Relaxed structures from a DFT study of gaseous TeH(CF3); name: hydrido(trifluoromethyl)tellurium

They can include metastable forms and fragments. An ion may have rearranged or come apart. Learned potentials proposed many of the starting structures.

The neutral form of TeH(CF3) (1 C, 3 F, 1 H and 1 Te atoms, singlet), relaxed in ωB97X-D3(BJ):
6
pbc="F F F"
Te 0.319 -0.713 -1.508
H -1.325 -0.839 -1.531
F -0.456 1.368 0.428
C 0.247 0.227 0.431
F 1.503 0.521 0.81
F -0.288 -0.564 1.371

The cation of TeH(CF3) (1 C, 3 F, 1 H and 1 Te atoms, charge +1, doublet), relaxed in ωB97X-D3(BJ):
6
pbc="F F F"
Te 1.474 -0.769 0.377
H 1.325 0.152 1.747
F -0.634 -0.489 -1.607
C -0.442 0.045 -0.423
F -1.402 -0.29 0.411
F -0.321 1.351 -0.505

The anion of TeH(CF3) (1 C, 3 F, 1 H and 1 Te atoms, charge -1, doublet), relaxed in ωB97X-D3(BJ):
6
pbc="F F F"
Te -0.947 -0.412 -1.884
H -1.436 -1.551 -0.788
F -0.401 0.696 1.415
C 0.377 0.352 0.332
F 1.131 1.474 0.085
F 1.275 -0.56 0.841
